Relaxed structures: Pm-3m TiRe(110) on R3c LiTaO3(11-20)

3 cells of TiRe(110) on 1 of LiTaO3(11-20), with [1-11] along [1-10-1]; the film is strained by +4.7% and −4.7% in the plane and +0.5% along its normal. The learned potential PET-MAD placed the film on the substrate, for up to three pairs of terminations. DFT then relaxed up to 6 Å on each side of the interface, with the rest of the substrate held and the rest of the film rigid, and the same atoms of each slab alone.

The interface (16 Li, 48 O, 18 Re, 16 Ta and 18 Ti atoms), relaxed in r2SCAN+rVV10:
116
Lattice="5.4536 0 0 0.6605 7.4462 0 0 0 46.08" pbc="T T F"
O 1.459 1.001 6.837
O 3.684 5.318 6.944
O 5.577 3.393 7.07
Li 2.628 3.689 7.543
Li 3.29 7.171 7.526
Ta 5.497 1.573 7.751
Ta 5.247 5.171 7.855
O 5.441 7.133 7.897
O 3.503 2.045 8.605
O 1.659 4.832 8.78
O 0.751 1.888 9.438
O 4.472 4.71 9.486
O 2.903 7.151 9.648
Ta 2.657 1.63 10.229
Ta 2.766 5.359 10.309
Li 0.433 3.647 10.394
Li 0.175 0.107 10.462
O 2.503 3.407 10.945
O 4.098 1.019 11.287
O 1.067 5.752 11.25
O 1.323 1.058 11.869
O 3.78 5.685 11.965
O 5.239 3.431 12.229
Li 2.76 0.021 12.882
Ta 5.257 1.629 12.882
Li 3.09 3.744 12.882
Ta 5.587 5.352 12.882
O 5.569 7.154 13.535
O 3.444 1.983 13.791
O 1.66 4.754 13.876
O 4.387 4.754 14.444
O 0.717 1.983 14.53
O 2.842 7.154 14.785
Li 0.033 0.021 15.438
Ta 2.53 1.629 15.438
Li 0.363 3.744 15.438
Ta 2.86 5.352 15.438
O 2.512 3.431 16.092
O 1.047 5.706 16.347
O 4.056 1.031 16.433
O 1.33 1.031 17
O 3.774 5.706 17.086
O 5.239 3.431 17.341
Li 2.76 0.021 17.995
Ta 5.257 1.629 17.995
Li 3.09 3.744 17.995
Ta 5.587 5.352 17.995
O 5.569 7.154 18.648
O 3.444 1.983 18.903
O 1.66 4.754 18.989
O 0.717 1.983 19.642
O 4.387 4.754 19.557
O 2.842 7.154 19.898
Li 0.033 0.021 20.551
Ta 2.53 1.629 20.551
Li 0.363 3.744 20.551
Ta 2.86 5.352 20.551
O 2.512 3.431 21.204
O 1.035 5.714 21.426
O 4.066 1.078 21.572
O 1.366 1.042 22.145
O 3.77 5.678 22.187
O 5.278 3.427 22.494
Ta 5.26 1.612 23.12
Li 3.112 3.773 23.132
Ta 5.615 5.346 23.096
Li 3.384 7.358 23.109
O 5.509 7.162 23.7
O 1.721 4.891 24.027
O 3.642 2.097 24.243
O 4.448 4.808 24.721
O 0.756 1.793 24.821
O 2.903 7.162 25.003
Li 0.721 7.415 25.456
Li 5.657 3.574 25.571
Ta 2.527 1.511 25.717
Ta 2.878 5.294 25.729
O 2.118 3.487 26.091
O 1.087 5.891 26.585
O 4.228 0.654 26.793
Ti 5.043 6.191 27.827
Ti 1.767 3.612 28.04
Ti 5.448 1.358 28.242
Re 2.398 6.258 28.197
Re 2.695 1.134 28.31
Re 4.438 3.798 28.515
Re 3.192 5.022 30.309
Re 4.533 0.021 30.376
Re 1.057 2.515 30.419
Ti 0.468 5.012 30.464
Ti 1.755 0.096 30.575
Ti 3.796 2.44 30.552
Re 1.462 6.224 32.648
Re 2.815 1.277 32.687
Ti 5.541 1.278 32.687
Ti 2.112 3.752 32.677
Re 4.845 3.76 32.663
Ti 4.192 6.236 32.667
Ti 1.8 0.034 34.87
Re 4.53 0.033 34.859
Re 1.114 2.515 34.859
Ti 3.838 2.516 34.87
Re 3.152 4.997 34.859
Ti 5.876 4.998 34.87
Ti 5.546 1.28 37.038
Ti 2.13 3.762 37.038
Ti 4.168 6.244 37.038
Re 2.819 1.278 37.08
Re 4.857 3.76 37.08
Re 1.441 6.242 37.08
Re 4.525 0.037 39.134
Re 1.11 2.519 39.134
Re 3.148 5.001 39.134
Ti 1.797 0.038 39.252
Ti 3.836 2.52 39.252
Ti 5.873 5.002 39.252

The strained slab of Pm-3m TiRe(110) alone (18 Re and 18 Ti atoms), relaxed in r2SCAN+rVV10:
36
Lattice="5.4536 0 0 0.6605 7.4462 0 0 0 24" pbc="T T F"
Re 2.791 1.269 6.568
Ti 5.518 1.268 6.563
Ti 2.102 3.751 6.563
Re 4.829 3.751 6.568
Re 1.413 6.233 6.568
Ti 4.14 6.233 6.563
Ti 1.773 0.027 8.723
Re 4.5 0.027 8.705
Re 1.084 2.509 8.705
Ti 3.811 2.509 8.723
Re 3.122 4.991 8.705
Ti 5.849 4.991 8.723
Re 2.792 1.268 10.903
Ti 5.518 1.268 10.914
Ti 2.103 3.75 10.914
Re 4.83 3.75 10.903
Re 1.414 6.232 10.903
Ti 4.141 6.232 10.914
Ti 1.772 0.026 13.099
Re 4.501 0.026 13.088
Re 1.086 2.508 13.088
Ti 3.81 2.508 13.099
Re 3.124 4.99 13.088
Ti 5.848 4.99 13.099
Re 2.791 1.27 15.308
Ti 5.517 1.273 15.267
Ti 2.102 3.755 15.267
Re 4.829 3.752 15.308
Re 1.413 6.235 15.308
Ti 4.14 6.237 15.267
Re 4.497 0.03 17.363
Re 1.081 2.512 17.363
Re 3.119 4.994 17.363
Ti 1.769 0.031 17.481
Ti 3.807 2.513 17.481
Ti 5.845 4.995 17.481

The interface (16 Li, 48 O, 18 Re, 16 Ta and 18 Ti atoms), relaxed in r2SCAN+rVV10:
116
Lattice="5.4536 0 0 0.6605 7.4462 0 0 0 46.08" pbc="T T F"
O 1.728 5.272 6.583
O 1.399 1.202 7.075
O 5.033 3.453 7.297
Ta 5.878 5.208 7.754
O 5.327 7.134 7.89
Li 2.701 0.148 7.993
Ta 5.378 1.623 7.961
Li 3.122 3.708 8.033
O 3.399 1.908 8.884
O 1.566 4.666 9.127
O 4.299 4.86 9.44
O 0.656 1.926 9.652
O 2.744 7.153 9.888
Ta 2.565 1.626 10.545
Li 5.759 3.82 10.508
Ta 2.895 5.355 10.552
Li 0.15 0.046 10.728
O 2.548 3.41 11.198
O 4.054 0.999 11.546
O 1.032 5.703 11.489
O 1.311 1.03 12.113
O 3.772 5.703 12.203
O 5.239 3.431 12.469
Li 2.76 0.021 13.122
Ta 5.257 1.629 13.122
Li 3.09 3.744 13.122
Ta 5.587 5.352 13.122
O 5.569 7.154 13.775
O 3.444 1.983 14.031
O 1.66 4.754 14.116
O 4.387 4.754 14.684
O 0.717 1.983 14.77
O 2.842 7.154 15.025
Li 0.033 0.021 15.678
Ta 2.53 1.629 15.678
Li 0.363 3.744 15.678
Ta 2.86 5.352 15.678
O 2.512 3.431 16.332
O 1.047 5.706 16.587
O 4.056 1.031 16.673
O 1.33 1.031 17.24
O 3.774 5.706 17.326
O 5.239 3.431 17.581
Li 2.76 0.021 18.235
Ta 5.257 1.629 18.235
Li 3.09 3.744 18.235
Ta 5.587 5.352 18.235
O 5.569 7.154 18.888
O 3.444 1.983 19.143
O 1.66 4.754 19.229
O 4.387 4.754 19.797
O 0.717 1.983 19.882
O 2.842 7.154 20.138
Li 0.033 0.021 20.791
Ta 2.53 1.629 20.791
Li 0.363 3.744 20.791
Ta 2.86 5.352 20.791
O 2.512 3.431 21.445
O 1.053 5.7 21.687
O 4.067 1.08 21.82
O 1.366 1.039 22.392
O 3.783 5.739 22.395
O 5.32 3.411 22.714
Ta 5.564 5.358 23.341
Ta 5.262 1.618 23.363
Li 3.07 3.774 23.447
Li 3.394 7.403 23.357
O 5.524 7.164 23.966
O 3.604 2.034 24.463
O 1.575 4.89 24.484
O 4.315 4.753 24.739
O 0.735 1.82 25.105
O 2.866 7.129 25.228
Li 5.717 3.708 25.753
Li 0.678 7.421 25.753
Ta 2.505 1.492 25.97
Ta 2.883 5.304 25.998
O 2.278 3.448 26.398
O 4.161 0.579 27.055
O 4.417 4.686 27.151
Ti 2.453 3.645 28.403
Ti 4.691 6.244 28.393
Ti 5.545 1.288 28.458
Re 1.945 6.277 28.523
Re 2.732 1.023 28.573
Re 5.292 3.751 28.696
Re 3.475 4.888 30.625
Re 1.444 2.414 30.658
Ti 0.773 4.915 30.73
Re 5.485 7.399 30.661
Ti 4.147 2.429 30.753
Ti 2.768 7.36 30.808
Ti 0.406 1.185 32.911
Re 3.129 1.185 32.917
Ti 2.448 3.661 32.922
Re 5.178 3.66 32.906
Re 1.764 6.14 32.919
Ti 4.49 6.131 32.905
Re 1.433 2.424 35.096
Ti 4.157 2.424 35.107
Ti 0.742 4.906 35.107
Re 3.471 4.905 35.096
Ti 2.78 7.388 35.107
Re 5.509 7.388 35.096
Ti 0.411 1.188 37.275
Re 3.138 1.186 37.316
Ti 2.449 3.67 37.275
Re 5.176 3.668 37.316
Re 1.761 6.15 37.316
Ti 4.487 6.152 37.275
Re 1.429 2.427 39.371
Re 3.467 4.909 39.371
Re 5.505 7.391 39.371
Ti 4.155 2.429 39.489
Ti 0.739 4.911 39.489
Ti 2.777 7.393 39.489
